Relaxed structures: Fm-3m Pt(100) on Cmcm NiB(110)

6 cells of Pt(100) on 4 of NiB(110), with [001] along [1-10]; the film is strained by +0.2% and −0.1% in the plane and +0.0% along its normal. The learned potential PET-MAD placed the film on the substrate, for up to three pairs of terminations. DFT then relaxed up to 6 Å on each side of the interface, with the rest of the substrate held and the rest of the film rigid, and the same atoms of each slab alone.

The interface (B32Ni32Pt36), relaxed in r2SCAN+rVV10:
100
Lattice="0 3.9307 0 -11.836 0 0 0 0 34.56" pbc="T T F"
Ni -9.62 2.685 6.682
Ni -6.661 2.685 6.682
Ni -3.702 2.685 6.682
Ni -0.743 2.685 6.682
B -9.619 0.739 7.155
B -6.66 0.739 7.155
B -3.701 0.739 7.155
B -0.742 0.739 7.155
B -11.1 3.724 7.401
B -8.141 3.724 7.401
B -5.182 3.724 7.401
B -2.223 3.724 7.401
Ni -11.098 1.681 8.329
Ni -8.139 1.681 8.329
Ni -5.18 1.681 8.329
Ni -2.221 1.681 8.329
Ni -9.618 3.68 9.134
Ni -6.659 3.68 9.134
Ni -3.7 3.68 9.134
Ni -0.741 3.68 9.134
B -9.619 1.727 9.864
B -6.66 1.727 9.864
B -3.701 1.727 9.864
B -0.742 1.727 9.864
B -11.099 0.781 10.232
B -8.14 0.781 10.232
B -5.181 0.781 10.232
B -2.222 0.781 10.232
Ni -11.096 2.776 10.995
Ni -8.137 2.776 10.995
Ni -5.178 2.776 10.995
Ni -2.219 2.776 10.995
Ni -9.653 0.786 11.802
Ni -6.659 0.789 11.773
Ni -3.664 0.786 11.802
Ni -0.741 0.791 11.823
B -6.658 2.786 12.498
B -9.66 2.782 12.572
B -3.657 2.782 12.572
B -0.74 2.793 12.623
B -8.172 1.844 12.88
B -5.144 1.844 12.88
B -11.127 1.853 12.975
B -2.19 1.853 12.974
Ni -8.176 3.832 13.637
Ni -5.141 3.832 13.637
Ni -11.138 3.857 13.76
Ni -2.178 3.857 13.76
Ni -6.658 1.831 14.302
Ni -9.672 1.855 14.501
Ni -3.643 1.855 14.5
Ni -0.74 1.892 14.673
B -6.658 3.755 15.11
B -9.589 3.786 15.303
B -3.727 3.786 15.301
B -0.74 3.861 15.467
B -8.128 2.799 15.576
B -5.187 2.799 15.575
B -11.072 2.836 15.863
B -2.243 2.836 15.863
Ni -8.034 0.847 16.09
Ni -5.281 0.847 16.089
Ni -10.963 0.845 16.377
Ni -2.353 0.845 16.377
Pt -6.656 2.762 17.246
Pt -10.669 2.829 18.003
Pt -2.648 2.829 18.003
Pt -8.739 0.909 18.327
Pt -4.579 0.909 18.327
Pt -0.74 0.875 18.307
Pt -6.658 0.915 20.018
Pt -8.598 2.874 20.123
Pt -4.719 2.874 20.123
Pt -10.625 0.91 20.179
Pt -2.692 0.91 20.179
Pt -0.74 2.865 20.206
Pt -8.6 0.914 22.065
Pt -4.716 0.914 22.065
Pt -0.74 0.913 22.125
Pt -10.577 2.879 22.125
Pt -6.658 2.88 22.093
Pt -2.739 2.879 22.125
Pt -10.603 0.914 24.046
Pt -6.658 0.914 24.046
Pt -2.713 0.914 24.046
Pt -8.631 2.879 24.046
Pt -4.685 2.879 24.046
Pt -0.74 2.879 24.046
Pt -8.63 0.913 26.004
Pt -4.685 0.913 26.004
Pt -0.74 0.913 26.004
Pt -10.603 2.879 26.004
Pt -6.658 2.879 26.004
Pt -2.712 2.879 26.004
Pt -10.604 0.914 27.915
Pt -6.658 0.914 27.915
Pt -2.713 0.914 27.915
Pt -8.631 2.879 27.915
Pt -4.686 2.879 27.915
Pt -0.74 2.879 27.915

The strained slab of Fm-3m Pt(100) alone (Pt36), relaxed in r2SCAN+rVV10:
36
Lattice="0 3.9307 0 -11.836 0 0 0 0 23.04" pbc="T T F"
Pt -8.628 0.927 6.704
Pt -4.683 0.927 6.704
Pt -0.737 0.927 6.704
Pt -10.601 2.893 6.704
Pt -6.655 2.893 6.704
Pt -2.71 2.893 6.704
Pt -10.601 0.927 8.611
Pt -6.655 0.927 8.611
Pt -2.71 0.927 8.611
Pt -8.628 2.892 8.611
Pt -4.683 2.892 8.611
Pt -0.737 2.892 8.611
Pt -8.628 0.926 10.551
Pt -4.683 0.926 10.551
Pt -0.737 0.926 10.551
Pt -10.601 2.892 10.551
Pt -6.655 2.892 10.551
Pt -2.71 2.892 10.551
Pt -10.601 0.926 12.497
Pt -6.655 0.926 12.497
Pt -2.71 0.926 12.497
Pt -8.628 2.891 12.497
Pt -4.683 2.891 12.497
Pt -0.738 2.891 12.497
Pt -8.628 0.925 14.455
Pt -4.683 0.925 14.455
Pt -0.737 0.925 14.455
Pt -10.601 2.891 14.455
Pt -6.655 2.891 14.455
Pt -2.71 2.891 14.455
Pt -10.601 0.926 16.365
Pt -6.656 0.926 16.365
Pt -2.71 0.926 16.365
Pt -8.628 2.891 16.365
Pt -4.683 2.891 16.365
Pt -0.738 2.891 16.365
